Relaxed point defects in AcRuO3 (Pnma)

Each is one defect in a periodic cell, named by the atoms that it adds and removes. Nearby atoms may have rearranged, and its site needn't be the most stable one. Unless it was free, the lattice is the bulk crystal's, which may come from another functional.

One O vacancy (Ac16O47Ru16), relaxed in r2SCAN+U:
79
Lattice="5.7641 7.9913 -5.7661 0 -15.9825 0 0 0 -11.5321" pbc="T T T"
O 4.093 -8.293 -15.582
O 4.093 -3.693 -15.582
O 4.091 -0.296 -15.573
O 4.091 4.291 -15.573
Ac 3.128 1.998 -14.383
Ac 3.134 -5.993 -14.343
O 5.747 -1.997 -13.963
O 5.747 5.993 -13.963
O 1.648 -12.315 -13.178
O 1.649 0.327 -13.178
O 4.544 -7.668 -12.704
O 4.544 -4.319 -12.704
O 4.524 0.417 -12.725
O 4.524 3.579 -12.725
O 2.956 -9.945 -11.956
O 2.956 -2.042 -11.956
Ac 0.161 -13.985 -11.581
Ac 0.262 -5.993 -11.582
Ru 2.883 -7.99 -11.531
Ru 2.883 -3.997 -11.531
Ac 5.501 -1.99 -11.488
Ru 2.885 0.174 -11.502
Ru 2.885 3.822 -11.502
Ac 5.502 5.986 -11.488
O 2.872 -5.993 -11.073
O 1.213 -8.309 -10.355
O 1.214 -3.677 -10.355
O 1.236 -11.688 -10.329
O 1.236 -0.297 -10.33
O 4.1 -0.194 -9.852
O 4.099 4.189 -9.852
O 4.123 -8.289 -9.817
O 4.123 -3.697 -9.817
O 0.039 -13.984 -9.104
O 0.044 -5.993 -9.114
Ru 0 -15.972 -8.652
Ru -0.001 -11.997 -8.652
Ac 2.634 -10.002 -8.741
Ac 2.634 -1.985 -8.741
Ru 0.005 -7.985 -8.648
Ac 3.14 -5.993 -8.62
Ru 0.005 -4.002 -8.647
Ac 3.145 1.998 -8.56
O 5.735 -1.989 -8.197
O 5.735 5.985 -8.198
O 1.674 -12.29 -7.487
O 1.688 -7.706 -7.494
O 1.688 -4.28 -7.494
O 1.674 0.303 -7.487
O 4.549 -7.712 -6.938
O 4.549 -4.274 -6.938
O 4.542 0.313 -6.941
O 4.542 3.683 -6.941
O 2.853 -9.992 -6.244
O 2.853 -1.994 -6.244
Ac 0.252 -13.985 -5.817
Ru 2.879 -11.978 -5.767
Ru 2.885 -8.003 -5.767
Ac 0.322 -5.993 -5.844
Ru 2.886 -3.983 -5.767
Ru 2.879 -0.008 -5.767
Ac 5.512 -2.004 -5.699
Ac 5.512 6 -5.699
O 2.974 -5.993 -5.315
O 2.899 1.998 -5.335
O 1.217 -11.692 -4.595
O 1.219 -8.278 -4.6
O 1.219 -3.709 -4.6
O 1.217 -0.295 -4.595
O 0.017 -13.985 -3.328
O 0.043 -5.993 -3.34
Ru 0.008 -11.985 -2.874
Ac 2.64 -9.988 -2.884
Ru 0.002 -7.976 -2.882
Ru 0.002 -4.01 -2.882
Ac 2.64 -1.998 -2.884
Ru 0.008 -0.002 -2.874
O 1.663 -7.708 -1.719
O 1.663 -4.278 -1.719
